Relaxed structures from a DFT study of the gas-phase oxidative addition Rh(acac) + H2O → RhH(acac)(OH); acac: acetylacetonate

They can include metastable forms and fragments. Learned potentials proposed many of the starting structures.

A free molecule (5 C, 9 H, 3 O and 1 Rh atoms, singlet), relaxed in ωB97X-D3(BJ):
18
pbc="F F F"
Rh 1.973 -0.877 0.746
C -1.492 1.329 1.698
H -0.966 2.228 2.052
H -1.78 0.746 2.586
H -2.393 1.625 1.146
C -0.552 0.508 0.852
O 0.499 0.136 1.491
C -0.874 0.221 -0.475
H -1.811 0.624 -0.859
C -0.104 -0.592 -1.338
C -0.603 -0.879 -2.733
H 0.147 -0.532 -3.459
H -0.702 -1.968 -2.861
H -1.567 -0.397 -2.943
O 0.999 -1.126 -1.032
H 2.641 0.353 0.212
O 3.112 -1.097 2.256
H 3.472 -0.302 2.662

The reactants' complex (5 C, 9 H, 3 O and 1 Rh atoms, triplet), relaxed in ωB97X-D3(BJ):
18
pbc="F F F"
Rh -0.999 0.191 2.179
C 1.246 1.675 -1.373
H 2.174 2.003 -0.882
H 1.493 1.169 -2.316
H 0.654 2.578 -1.591
C 0.464 0.796 -0.415
O 0.165 1.341 0.69
C 0.15 -0.519 -0.831
H 0.509 -0.786 -1.825
C -0.556 -1.546 -0.159
C -0.725 -2.871 -0.876
H -1.8 -3.085 -0.979
H -0.254 -2.885 -1.867
H -0.293 -3.671 -0.254
O -1.084 -1.512 0.996
O -0.757 2.264 3.168
H -0.163 2.301 3.928
H -0.226 2.559 2.406
